Relaxed structures: P63/mmc Co(0001) on P-3m1 BaMg2P2(0001)

3 cells of Co(0001) on 1 of BaMg2P2(0001), with [01-10] along [11-20]; the film is strained by +1.8% and +1.8% in the plane and −2.0% along its normal. The learned potential PET-MAD placed the film on the substrate, for up to three pairs of terminations. DFT then relaxed up to 6 Å on each side of the interface, with the rest of the substrate held and the rest of the film rigid, and the same atoms of each slab alone.

The interface (Ba3Co18Mg6P6), relaxed in r2SCAN+rVV10:
33
Lattice="4.35 0 0 -2.175 3.7672 0 0 0 46.08" pbc="T T F"
Mg 2.169 1.257 7.088
P -0.004 2.511 7.639
Ba 0.001 0.003 9.82
P 2.175 1.256 11.906
Mg 0 2.511 12.665
Mg 2.175 1.256 14.522
P 0 2.511 15.281
Ba 0 0 17.383
P 2.175 1.256 19.484
Mg 0 2.511 20.243
Mg 2.175 1.256 22.1
P 0 2.511 22.859
Ba -2.167 3.765 24.862
P 2.185 1.245 27.203
Mg 0.008 2.504 27.205
Co 2.846 2.483 29.25
Co 2.917 0.052 29.254
Co 0.775 1.203 29.252
Co -0.704 1.257 31.172
Co 1.441 2.511 31.172
Co -0.717 3.74 31.171
Co 2.907 0 33.219
Co 0.736 1.249 33.22
Co -1.447 2.506 33.218
Co -0.717 1.253 35.164
Co 1.458 2.509 35.164
Co -0.717 3.764 35.164
Co 0.733 1.253 37.125
Co -1.442 2.509 37.125
Co 0.733 3.764 37.125
Co -0.717 1.253 39.086
Co 1.458 2.509 39.086
Co -0.717 3.764 39.086

The strained slab of P63/mmc Co(0001) alone (Co18), relaxed in r2SCAN+rVV10:
18
Lattice="4.35 0 0 -2.175 3.7672 0 0 0 23.04" pbc="T T F"
Co 2.907 0.001 6.619
Co 0.732 1.257 6.619
Co -1.443 2.513 6.619
Co -0.72 1.255 8.515
Co 1.455 2.51 8.515
Co -0.72 3.766 8.515
Co 2.907 0.002 10.557
Co 0.732 1.258 10.557
Co -1.443 2.514 10.557
Co 1.456 0 12.5
Co -0.719 1.256 12.5
Co 1.456 2.511 12.5
Co 2.906 0 14.461
Co 0.731 1.256 14.461
Co -1.444 2.511 14.461
Co 1.456 0 16.422
Co -0.719 1.256 16.422
Co 1.456 2.511 16.422
